Relaxed structures: amorphous SiO2/HfO2 with an oxide layer of 75% Sn and 25% Dy

Each slab has the added oxide between SiO2 below and HfO2 above. Learned potentials melted, quenched and relaxed it. DFT then relaxed only its middle, for up to 12 steps.

A slab (Dy2Hf24O111Si24Sn6), relaxed in r2SCAN:
167
Lattice="10.5 0 0 0 10.5 0 0 0 29" pbc="T T F"
O 7.251 0.693 5.309
O 0.292 7.362 5.34
O 4.544 0.043 5.393
O 9.718 9.804 5.425
O 3.735 7.748 5.534
O 1.915 9.595 5.464
O 5.562 2.706 5.783
O 0.119 4.393 5.757
Si 5.759 1.071 5.946
Si 0.486 8.895 5.909
Si 3.477 9.357 5.915
Si 8.717 0.44 6.041
O 9.642 1.796 6.039
O 4.323 5.068 6.039
Si 0.344 5.976 6.236
Si 3.5 6.407 6.496
Si 5.507 4.121 6.655
O 1.92 6.02 6.714
Si 10.071 3.192 6.752
O 6.832 5.11 6.786
O 9.479 6.137 7.166
O 5.866 0.78 7.542
O 8.721 3.647 7.516
O 0.529 8.757 7.543
O 3.595 9.379 7.543
O 8.28 10.356 7.512
Si 8.234 5.179 7.653
O 4.152 6.838 7.923
O 6.113 8.684 7.929
O 0.654 3.058 7.968
O 5.189 3.599 8.163
Si 6.819 10.139 8.195
Si 4.563 8.34 8.347
O 0.574 0.648 8.539
O 2.936 2.173 8.924
Si 0.458 9.596 8.915
Si 1.303 2.049 9.015
O 7.779 5.516 9.153
Si 4.092 3.268 9.311
O 3.383 4.672 9.681
O 9.746 8.761 9.715
O 7.107 10.481 9.742
O 1.78 9.289 9.77
O 4.353 8.848 9.892
O 5.489 6.316 10.336
O 0.879 2.478 10.518
Si 7.06 5.901 10.549
O 4.902 2.847 10.644
O 2.865 6.963 10.58
Si 2.923 8.574 10.612
Si 3.966 5.791 10.701
O 10.405 6.182 10.795
Si 9.598 7.628 10.913
Si 7.77 0.562 11.087
O 9.348 0.968 11.063
O 8.006 7.151 11.074
O 7.095 1.945 11.522
O 6.905 4.553 11.493
Si 6.067 3.154 11.727
Si 10.446 1.969 11.756
O 10.362 8.434 12.142
O 2.6 9.03 12.138
O 3.959 5.172 12.194
O 7.459 9.879 12.179
O 9.837 3.344 12.505
Sn 0.233 5.232 12.506
O 0.848 1.207 12.83
Si 1.288 8.384 12.929
O 1.638 6.78 13.048
O 5.503 2.967 13.252
O 9.287 6.184 13.401
O 1.603 4.423 13.79
Si 7.557 10.149 13.763
O 8.336 1.009 13.941
Sn 3.282 5.858 13.904
O 4.768 7.177 13.969
O 1.28 9.061 14.361
O 6.074 9.955 14.486
O 8.434 9.026 14.59
Dy 1.537 0.608 14.66
Dy 8.727 2.845 14.77
Hf 5.021 2.72 15.126
O 7.466 4.55 15.061
Sn 8.573 6.141 15.163
O 3.663 4.214 15.252
Sn 5.525 8.278 15.323
O 3.557 1.414 15.608
O 0.354 2.468 15.621
O 6.788 1.988 15.794
Sn 1.62 4.265 15.808
O 2.555 6.415 15.767
O 10.299 5.183 16.035
Si 9.151 9.263 16.027
O 7.009 7.153 16.123
O 10.238 10.46 16.13
O 9.62 7.692 16.265
O 4.583 8.289 17.071
O 8.102 9.806 17.235
O 1.901 2.827 17.425
O 5.047 2.849 17.417
Hf 0.162 1.549 17.461
O 8.747 2.223 17.594
O 1.812 0.242 17.658
O 5.156 0.24 17.686
Hf 6.803 1.486 17.685
O 8.477 5.146 17.742
O 1.733 5.259 17.748
Sn 3.255 6.743 17.657
Hf 3.498 1.452 17.786
O 5.075 5.682 17.842
Hf 10.361 6.362 17.779
Hf 6.981 6.497 18.117
O 1.265 7.796 18.068
O 8.928 7.451 18.76
Hf 5.03 9.312 19.103
O 0.043 2.694 19.238
O 6.849 2.838 19.212
Hf 8.7 3.753 19.178
Hf 5.073 4.067 19.164
O 3.422 8.057 19.249
O 6.599 8.095 19.226
Hf 8.432 9.286 19.209
Hf 1.711 9.376 19.165
Hf 1.748 3.912 19.274
O 3.456 2.736 19.419
O 10.296 10.237 19.46
O 3.387 0.084 19.634
O 6.892 0.111 19.608
O 10.393 5.238 19.61
O 3.35 5.272 19.7
O 6.841 5.261 19.721
O 1.61 4.115 21.311
O 5.109 4.113 21.309
O 8.607 4.115 21.312
O 1.611 9.365 21.308
O 5.108 9.362 21.31
O 8.607 9.365 21.307
O 1.61 1.392 21.504
O 5.108 1.389 21.505
O 8.608 1.391 21.503
O 1.608 6.64 21.503
O 5.108 6.637 21.504
O 8.608 6.639 21.504
Hf 3.358 0.274 21.795
Hf 6.858 0.274 21.795
Hf 10.358 0.277 21.791
Hf 3.357 5.524 21.793
Hf 6.857 5.524 21.795
Hf 10.357 5.525 21.795
Hf 1.61 2.86 22.895
Hf 5.109 2.859 22.893
Hf 8.609 2.86 22.895
Hf 1.609 8.11 22.891
Hf 5.109 8.108 22.893
Hf 8.609 8.11 22.891
O 3.358 1.71 23.322
O 6.859 1.71 23.321
O 10.358 1.712 23.319
O 3.359 4.151 23.266
O 6.856 4.151 23.267
O 10.358 4.153 23.268
O 3.357 6.96 23.318
O 6.859 6.96 23.32
O 10.358 6.963 23.319
O 3.358 9.401 23.267
O 6.859 9.401 23.266
O 10.357 9.403 23.261

A slab (Dy2Hf24O111Si24Sn6), relaxed in r2SCAN:
167
Lattice="10.5 0 0 0 10.5 0 0 0 29" pbc="T T F"
O 6.674 5.241 5.102
O 9.338 4.465 5.243
O 5.724 2.921 5.346
O 8.583 6.984 5.332
O 5.652 0.36 5.476
O 0.932 2.723 5.619
O 3.814 4.537 5.557
O 0.122 8.522 5.574
O 7.84 9.416 5.57
Si 8.158 5.497 5.732
O 5.369 8.294 5.722
O 1.144 0.239 5.817
Si 5.435 4.437 5.801
O 3.397 1.702 5.909
O 3.029 6.829 5.938
Si 9.041 8.372 5.988
Si 5.002 1.686 6.092
Si 6.322 9.556 6.136
Si 0.051 3.935 6.197
Si 1.845 1.586 6.319
O 1.177 5.092 6.419
Si 1.333 9.261 6.42
Si 2.759 5.348 6.52
O 2.973 9.179 6.463
Si 4.019 7.942 6.554
O 5.596 4.886 7.363
O 8.157 5.403 7.359
O 5.412 1.902 7.637
O 9.838 3.473 7.591
O 8.956 8.503 7.61
O 6.14 9.698 7.754
O 1.737 1.59 7.939
O 4.577 7.365 7.99
O 0.969 8.95 7.977
O 3.217 5.222 8.102
Si 8.679 4.283 8.41
Si 4.744 5.787 8.416
Si 9.995 9.21 8.622
O 9.903 0.354 8.672
Si 6.338 2.221 8.92
O 7.448 3.324 8.868
Si 0.872 0.999 9.231
Si 6.294 10.03 9.327
O 7.167 0.89 9.356
O 9.225 4.966 9.735
O 5.257 2.627 10.045
O 4.848 5.79 10.012
O 9.679 8.502 10.038
O 7.032 8.846 10.13
O 1.548 10.264 10.12
O 4.92 10.49 10.107
O 0.819 2.207 10.329
O 2.075 7.622 10.693
O 2.385 4.315 10.874
Si 8.315 8.263 10.912
Si 4.757 1.396 10.97
Si 8.605 5.186 11.216
Hf 3.206 6.069 11.168
O 8.061 6.712 11.243
O 3.223 1.745 11.326
Si 1.977 2.822 11.316
Si 1.853 9.142 11.257
O 7.482 4.079 11.559
O 3.265 9.474 12.03
O 5.794 1.464 12.235
O 9.889 4.98 12.164
O 8.598 9.033 12.308
O 0.736 9.229 12.463
O 4.314 7.019 12.618
O 1.627 2.906 12.915
Si 4.255 8.603 12.972
O 5.694 9.262 13.137
Sn 6.541 3.613 13.19
O 4.588 3.78 13.24
O 2.102 6.044 13.189
Si 9.863 9.019 13.325
Sn 0.206 5.765 13.677
Sn 6.029 0.507 14.03
O 7.172 5.384 13.993
O 9.978 7.549 14.127
Hf 3.099 2.888 14.219
O 4.041 0.953 14.361
O 7.032 2.176 14.474
O 3.446 8.554 14.461
O 9.568 9.968 14.572
Sn 3.313 6.309 14.79
O 0.173 4.689 15.237
O 5.216 6.8 15.226
O 3.123 4.437 15.407
Si 6.735 6.096 15.362
Sn 2.783 10.263 15.402
O 2.088 1.65 15.751
O 6.319 10.134 15.794
O 7.414 7.521 15.962
O 1.899 6.727 16.2
Dy 9.511 8.719 16.329
O 1.321 9.279 16.27
O 6.802 5.038 16.547
Sn 5.64 8.48 16.617
Hf 0.624 5.117 17.11
O 3.837 9.669 17.078
O 9.468 3.941 17.518
O 9.554 6.577 17.585
O 4.245 7.204 17.577
Hf 2.152 2.003 17.727
Hf 2.282 8.054 17.705
Dy 8.555 2.044 17.827
O 4.199 2.052 17.805
O 8.641 10.161 17.853
O 0.169 1.442 18.015
O 1.773 3.833 18
Hf 7.941 5.179 18.203
O 0.462 8.715 18.543
O 5.985 9.079 18.572
O 7.027 3.454 18.754
O 1.481 6.44 18.75
O 2.173 0.206 18.907
O 6.741 6.556 19.025
Hf 4.303 10.457 19.086
O 6.166 1.035 19.33
Hf 0.154 0.001 19.364
Hf 5.151 3.008 19.372
Hf 4.915 6.767 19.453
Hf 10.216 6.972 19.536
Hf 7.517 10.052 19.512
O 4.307 4.899 19.769
O 8.903 1.144 19.913
O 9.111 5.349 19.939
O 3.696 8.542 19.851
O 8.962 8.623 20.038
O 3.804 1.638 20.11
O 5.12 3.279 21.604
O 10.371 3.293 21.61
O 5.127 6.774 21.611
O 10.379 6.798 21.62
O 5.126 10.275 21.608
O 10.377 10.284 21.613
O 2.59 3.282 21.796
O 7.843 3.288 21.803
O 2.597 6.784 21.808
O 7.849 6.787 21.815
O 2.596 10.282 21.805
O 7.846 10.283 21.809
Hf 3.707 1.533 22.085
Hf 8.956 1.537 22.09
Hf 3.711 5.031 22.087
Hf 8.961 5.037 22.099
Hf 3.712 8.532 22.092
Hf 8.965 8.537 22.104
Hf 1.123 3.285 23.193
Hf 6.368 3.281 23.192
Hf 1.129 6.787 23.203
Hf 6.374 6.779 23.2
Hf 1.123 10.286 23.198
Hf 6.372 10.28 23.196
O 2.266 1.536 23.615
O 5.071 1.532 23.562
O 7.513 1.533 23.615
O 10.322 1.544 23.564
O 2.273 5.031 23.614
O 5.075 5.024 23.565
O 7.518 5.03 23.624
O 10.33 5.041 23.573
O 2.272 8.537 23.62
O 5.077 8.528 23.57
O 7.518 8.533 23.626
O 10.328 8.545 23.584

A slab (Dy2Hf24O111Si24Sn6), relaxed in r2SCAN:
167
Lattice="10.5 0 0 0 10.5 0 0 0 29" pbc="T T F"
O 9.456 5.36 5.125
O 6.75 5.894 5.147
O 4.896 7.964 5.121
O 4.37 0.25 5.422
O 0.571 7.324 5.422
O 1.628 4.806 5.508
O 2.514 9.02 5.523
O 4.18 5.397 5.579
Si 5.356 6.507 5.74
Si 4.083 9.208 5.846
O 6.089 2.103 5.888
O 3.513 2.834 5.867
Si 0.357 5.767 5.861
O 0.042 10.028 5.876
Si 8.049 5.33 5.952
Si 1.043 8.726 6.082
Si 4.574 1.642 6.24
Si 3.06 4.377 6.18
O 7.927 3.803 6.461
O 8.487 1.21 6.657
Si 7.349 2.369 6.869
Si 9.803 0.37 7.08
O 8.207 6.273 7.273
O 5.62 6.753 7.323
O 4.476 9.098 7.426
O 0.142 5.611 7.482
O 1.114 8.47 7.674
O 4.504 1.344 7.844
O 0.369 1.413 7.784
O 2.906 4.525 7.804
O 9.441 9.755 8.208
Si 4.758 7.742 8.26
O 6.78 2.412 8.405
Si 9.351 6.058 8.387
O 3.315 7.041 8.427
Si 0.017 8.71 8.832
Si 5.583 1.493 9.017
Si 3.23 5.544 8.995
O 9.637 7.415 9.171
Si 0.306 1.938 9.354
O 1.399 3.11 9.399
O 6.237 0.096 9.46
O 8.982 5.008 9.548
O 5.524 8.07 9.62
O 4.649 5.183 9.736
O 9.395 2.538 9.955
O 2.089 5.471 10.126
O 4.717 2.07 10.233
O 0.884 8.939 10.166
Si 6.117 9.328 10.444
O 0.782 0.912 10.505
Si 1.651 4.032 10.699
Si 9.29 3.977 10.758
O 7.579 9.013 11.019
Si 5.152 5.327 11.269
Si 0.951 10.043 11.335
O 6.51 6.156 11.438
O 0.257 4.222 11.472
Si 4.266 2.672 11.648
O 2.791 3.344 11.611
O 5.026 9.65 11.602
O 5.348 3.841 11.939
O 8.324 4.17 12.034
O 2.419 10.058 12.054
O 4.005 6.04 12.163
O 10.281 9.764 12.401
Si 3.931 10.349 12.534
O 4.204 1.447 12.707
Sn 8.464 9.05 12.739
O 9.31 7.029 12.893
Sn 7.634 5.805 12.986
Si 3.484 5.675 13.646
O 1.879 5.75 13.558
O 7.936 0.14 13.737
O 7.015 7.827 13.692
O 4.232 9.759 14.041
Sn 0.329 6.68 14.156
O 3.908 4.288 14.345
O 1.08 8.415 14.507
O 7.218 4.938 14.718
O 4.325 6.675 14.669
Sn 5.545 8.257 15.025
O 1.819 0.238 15.43
Hf 8.121 0.653 15.594
O 10.031 5.904 15.723
Si 0.804 9.461 15.695
O 9.911 2.411 15.791
O 9.8 10.017 15.754
O 6.164 10.096 15.797
Sn 4.083 0.187 15.891
Dy 5.226 4.856 15.867
O 7.067 2.378 16.055
O 3.423 2.059 16.194
Dy 8.675 4.238 16.222
Sn 1.275 2.061 16.295
O 6.338 7.024 16.416
O 3.829 8.759 16.363
O 1.125 8.679 17.121
O 1.846 3.55 17.61
O 4.209 5.837 17.635
O 8.12 0.644 17.747
O 4.815 0.696 17.917
O 8.603 5.997 17.915
Hf 3.11 7.608 17.917
O 8.495 8.568 17.894
O 1.654 1.002 17.965
O 1.435 6.321 18.004
Hf 6.653 2.006 18.057
Hf 10.185 7.406 18.109
O 5.098 3.434 18.164
O 7.8 3.581 18.308
Hf 6.884 7.452 18.27
Hf 3.333 2.292 18.411
O 4.996 8.112 18.605
O 2.919 9.068 19.325
Hf 1.437 4.838 19.389
Hf 4.678 5.084 19.44
Hf 8.551 10.098 19.418
O 10.295 3.773 19.482
O 10.35 8.931 19.472
Hf 1.312 10.333 19.535
Hf 8.675 4.824 19.579
Hf 4.927 9.905 19.564
O 3.143 3.751 19.813
O 6.616 5.965 19.773
O 6.834 9.031 19.752
O 6.601 1.104 19.919
O 10.166 6.316 19.929
O 10.098 0.906 20.005
O 3.219 1.001 20.005
O 3.159 6.332 19.951
O 1.405 5.101 21.606
O 4.912 5.102 21.608
O 8.406 5.098 21.61
O 8.406 10.349 21.61
O 1.405 10.351 21.606
O 4.915 10.351 21.607
O 1.404 2.375 21.799
O 4.907 2.376 21.8
O 8.404 2.374 21.806
O 1.407 7.626 21.798
O 4.909 7.626 21.802
O 8.407 7.625 21.804
Hf 3.157 1.262 22.09
Hf 6.656 1.259 22.095
Hf 10.154 1.26 22.093
Hf 3.157 6.512 22.09
Hf 6.658 6.509 22.094
Hf 10.156 6.511 22.091
Hf 1.406 3.846 23.188
Hf 4.907 3.845 23.19
Hf 8.405 3.845 23.193
Hf 1.408 9.096 23.188
Hf 4.91 9.096 23.19
Hf 8.409 9.095 23.193
O 3.155 2.698 23.614
O 6.653 2.695 23.62
O 10.157 2.697 23.617
O 3.155 5.138 23.56
O 6.656 5.136 23.567
O 10.155 5.138 23.564
O 3.157 7.948 23.615
O 6.658 7.945 23.619
O 10.16 7.947 23.616
O 3.158 10.388 23.558
O 6.657 10.386 23.569
O 10.157 10.388 23.565

A slab (Dy2Hf24O111Si24Sn6), relaxed in r2SCAN:
167
Lattice="10.5 0 0 0 10.5 0 0 0 29" pbc="T T F"
O 3.771 7.743 5.207
O 9.585 5.311 5.311
O 9.465 2.635 5.434
O 9.933 0.17 5.485
O 1.26 6.575 5.484
O 5.697 9.625 5.488
O 1.648 9.165 5.585
O 7.476 1.032 5.848
Si 2.315 7.725 5.904
O 9.752 8.157 5.864
Si 10.224 6.617 6.049
O 6.062 6.858 5.979
Si 5.131 8.196 5.994
Si 9.016 1.282 6.202
O 4.958 1.707 6.185
Si 9.757 3.975 6.239
Si 0.182 9.459 6.201
Si 6.038 0.501 6.311
O 5.662 4.224 6.553
O 0.708 3.971 6.956
Si 4.71 3.021 7.123
O 3.136 3.356 7.151
Si 5.891 5.716 7.153
O 8.655 4.036 7.428
O 2.402 7.455 7.514
O 9.818 6.382 7.62
O 4.741 8.423 7.565
O 9.345 1.273 7.822
O 0.458 9.829 7.777
O 6.136 0.165 7.87
Si 1.774 3.389 8.021
O 4.539 5.926 8.044
O 7.151 5.95 8.142
Si 8.667 5.42 8.261
Si 3.788 7.325 8.321
O 1.317 1.88 8.452
Si 0.189 0.711 8.611
O 5.104 2.772 8.667
Si 6.654 10.194 9.335
O 1.897 4.224 9.43
O 8.186 9.968 9.634
O 8.919 5.195 9.838
O 3.415 7.576 9.839
O 5.921 8.836 9.914
Si 5.176 2.18 10.139
O 0.143 0.458 10.181
O 6.164 0.943 10.28
O 3.673 1.744 10.617
Si 1.888 4.49 11.014
O 5.709 3.271 11.264
Si 3.622 7.037 11.328
O 0.12 7.725 11.285
O 3.08 5.513 11.43
Sn 9.259 6.303 11.364
Si 6.276 8.267 11.396
Dy 9.341 9.998 11.432
O 7.832 7.737 11.517
O 0.49 5.041 11.635
O 5.18 7.096 11.734
Si 3.077 1.87 12.112
O 2.173 3.251 12.091
O 2.675 7.978 12.255
O 6.099 9.481 12.436
Si 1.097 7.986 12.598
O 2.299 0.647 12.716
Si 5.744 2.874 12.832
O 0.395 9.359 13.005
O 4.408 1.948 13.122
O 9.813 1.067 13.241
O 6.892 1.783 13.255
O 8.957 5.743 13.257
O 5.708 4.177 13.775
Dy 0.732 4.845 13.887
O 0.865 7.036 13.88
Hf 5.812 0.001 14.146
Sn 1.007 0.346 14.168
Sn 8.55 1.878 14.583
O 10.092 3.253 14.725
O 7.805 10.402 14.679
Si 8.633 6.302 14.765
O 8.733 7.941 15.08
O 6.116 8.713 15.131
O 7.199 5.774 15.232
Si 6.367 4.37 15.264
O 1.626 9.381 15.435
O 7.333 3.131 15.54
O 2.046 4.139 15.531
O 9.916 5.832 15.625
Si 7.6 9.039 15.616
O 1.956 1.34 15.672
O 5.39 0.712 15.912
Hf 0.587 7.664 16.023
O 9.641 1.206 16.138
O 2.263 6.816 16.243
Hf 0.685 2.757 16.343
O 5.187 4.665 16.392
Sn 3.161 5.202 16.84
O 7.846 9.43 17.166
Hf 2.238 10.362 17.331
O 0.329 9.311 17.512
O 3.954 9.307 17.527
O 0.092 4.006 17.82
Hf 5.501 0.329 17.869
O 7.605 4.33 17.948
O 0.087 6.871 17.898
Hf 9.266 0.322 18.023
O 3.742 1.307 18.01
O 7.429 1.339 18.049
O 0.691 1.404 18.035
O 4.245 6.523 17.974
O 7.566 6.857 17.962
O 2.812 3.986 18.336
Sn 5.996 5.603 18.28
Sn 9.226 5.482 18.416
O 2.168 9.428 19.25
Hf 3.874 8.121 19.291
O 5.798 9.307 19.252
Hf 3.898 2.722 19.448
Hf 7.407 2.856 19.423
O 5.572 3.993 19.372
Hf 0.507 8.19 19.429
Hf 0.359 2.833 19.518
Hf 7.494 8.244 19.474
O 9.178 9.394 19.512
O 9.264 1.572 19.8
O 5.652 1.562 19.855
O 9.175 4.076 19.901
O 5.79 6.862 19.949
O 2.188 6.999 19.915
O 9.199 6.867 19.986
O 2.135 1.959 20.066
O 0.434 2.818 21.576
O 3.94 2.817 21.57
O 7.438 2.818 21.573
O 0.439 8.068 21.586
O 3.941 8.069 21.587
O 7.443 8.072 21.588
O 0.438 0.291 21.774
O 3.939 0.289 21.773
O 7.439 0.29 21.781
O 0.44 5.543 21.774
O 3.94 5.543 21.77
O 7.439 5.545 21.775
Hf 2.189 1.407 22.056
Hf 5.689 1.405 22.058
Hf 9.188 1.408 22.062
Hf 2.191 6.66 22.067
Hf 5.69 6.66 22.067
Hf 9.19 6.661 22.068
Hf 0.439 4.071 23.16
Hf 3.939 4.07 23.155
Hf 7.437 4.069 23.159
Hf 0.439 9.325 23.169
Hf 3.938 9.324 23.17
Hf 7.439 9.322 23.173
O 2.19 2.778 23.526
O 5.688 2.776 23.527
O 9.185 2.778 23.534
O 2.189 8.03 23.54
O 5.691 8.028 23.542
O 9.192 8.03 23.544
O 2.191 5.218 23.588
O 5.687 5.217 23.588
O 9.189 5.218 23.588
O 2.189 10.474 23.591
O 5.686 10.471 23.594
O 9.19 10.473 23.595

A slab (Dy2Hf24O111Si24Sn6), relaxed in r2SCAN:
167
Lattice="10.5 0 0 0 10.5 0 0 0 29" pbc="T T F"
O 0.125 0.099 5.089
O 0.422 7.996 5.146
O 2.744 9.601 5.295
O 8.546 9.056 5.392
O 8.246 1.367 5.513
Si 1.164 9.407 5.554
O 7.656 3.997 5.697
O 8.871 6.288 5.656
Si 9.131 0.048 5.795
Si 9.46 7.758 5.876
O 4.395 0.877 6.245
O 6.388 6.367 6.233
O 4.925 8.612 6.31
Si 7.702 5.45 6.432
Si 7.792 2.586 6.503
Si 3.871 9.848 6.48
O 3.899 6.18 6.953
Si 5.206 7.167 6.993
O 3.931 3.467 7.057
O 6.352 2.299 7.156
O 1.158 9.436 7.166
Si 4.771 2.083 7.288
O 9.299 10.493 7.425
O 9.624 7.905 7.512
O 8.867 2.793 7.714
Si 3.706 4.853 7.888
O 7.91 5.144 8.037
Si 10.282 9.322 7.972
O 3.472 9.816 8.068
O 2.251 5.004 8.587
O 5.641 7.363 8.558
O 4.45 1.598 8.802
Si 8.786 3.986 8.825
O 10.254 4.584 9.037
O 4.848 4.922 9.048
Si 3.58 0.325 9.351
O 0.062 9.402 9.553
Si 1.157 4.904 9.738
Si 5.468 6.253 9.765
O 2.05 0.615 9.959
O 8.13 3.56 10.227
O 6.823 5.841 10.537
O 1.135 6.356 10.472
O 4.594 10.321 10.51
Si 0.634 0.008 10.597
O 9.814 1.057 10.74
O 1.501 3.745 10.812
O 4.461 6.777 10.902
Si 7.508 4.605 11.346
Si 1.302 6.713 12.029
O 8.787 5.25 12.132
O 0.831 9.943 12.083
Si 4.991 10.338 12.086
Sn 8.541 0.972 12.182
O 6.569 3.652 12.19
O 6.656 0.279 12.441
Si 1.736 3.821 12.442
Si 4.209 7.391 12.402
O 2.589 7.608 12.38
O 10.482 7.573 12.481
O 4.992 8.812 12.523
O 3.212 3.459 12.847
O 4.079 0.83 12.907
O 1.267 5.334 12.876
O 0.713 2.718 13.117
O 9.011 9.707 13.189
Si 0.073 9.045 13.332
Dy 5.1 2.836 13.548
O 8.678 2.258 13.637
O 4.672 6.529 13.639
Sn 8.863 6.353 13.735
O 7.189 7.51 13.817
Si 10.093 2.731 14.348
Dy 2.173 0.843 14.44
O 1.034 9.433 14.527
Sn 7.47 9.309 14.627
O 9.74 7.876 14.685
O 10.019 4.251 14.943
O 7.786 5.203 14.982
O 5.093 4.366 15.105
Hf 5.95 6.162 15.162
O 5.676 9.73 15.252
O 0.161 1.712 15.412
O 5.025 1.766 15.461
O 2.554 2.488 15.801
O 3.252 10.198 15.888
Si 4.762 0.298 16.079
O 8.438 10.108 16.097
Si 8.95 4.532 16.274
O 1.816 6.666 16.279
O 7.963 3.231 16.442
Sn 0.209 7.744 16.452
Hf 4.134 3.552 16.648
O 6.615 7.15 16.659
O 9.224 6.152 16.752
Hf 1.088 2.725 17.211
O 9.959 4.061 17.525
O 2.392 4.288 17.489
O 4.605 5.43 17.582
O 4.716 0.367 17.702
O 1.097 8.964 17.726
O 5.43 2.981 17.971
Sn 2.813 6.267 18.027
O 3.754 8.132 18.045
O 9.318 8.247 17.957
O 9.644 1.333 18.142
Sn 2.845 9.909 18.143
Hf 8.306 10.156 18.113
O 1.931 1.16 18.171
Hf 7.713 6.854 18.344
O 7.331 4.852 18.416
Hf 7.865 2.846 18.502
O 7.008 1.003 18.683
O 6.872 8.807 18.786
O 1.092 6.43 19.126
O 1.078 3.041 19.359
Hf 5.155 1.584 19.537
Hf 5.429 4.652 19.519
Hf 10.382 4.665 19.522
Hf 5.128 8.154 19.585
Hf 0.158 8.28 19.59
Hf 0.424 1.136 19.691
O 6.314 6.558 19.801
O 1.454 9.85 19.943
O 9.347 9.987 19.948
O 4.123 10.074 19.941
O 3.894 3.072 20.027
O 9.131 3.24 20.044
O 3.808 6.425 19.957
O 9.196 6.562 19.962
O 6.507 3.012 20.098
O 5.077 1.279 21.646
O 5.077 8.278 21.648
O 10.33 1.28 21.658
O 5.077 4.786 21.651
O 10.329 4.782 21.659
O 10.33 8.277 21.658
O 2.55 1.278 21.844
O 7.802 1.28 21.848
O 2.548 4.782 21.839
O 7.803 4.78 21.848
O 2.547 8.276 21.845
O 7.801 8.28 21.851
Hf 3.667 3.031 22.126
Hf 8.92 3.03 22.139
Hf 3.668 6.53 22.131
Hf 8.919 6.532 22.142
Hf 3.665 10.028 22.128
Hf 8.918 10.03 22.14
Hf 1.085 1.278 23.239
Hf 6.328 1.278 23.233
Hf 1.085 4.779 23.24
Hf 6.331 4.78 23.236
Hf 1.083 8.277 23.242
Hf 6.327 8.279 23.237
O 5.035 3.031 23.6
O 10.289 3.03 23.613
O 5.033 6.538 23.609
O 10.287 6.535 23.619
O 5.034 10.031 23.601
O 10.29 10.031 23.612
O 2.232 3.032 23.655
O 7.476 3.03 23.66
O 2.232 6.525 23.662
O 7.475 6.528 23.664
O 2.233 10.026 23.661
O 7.476 10.03 23.664
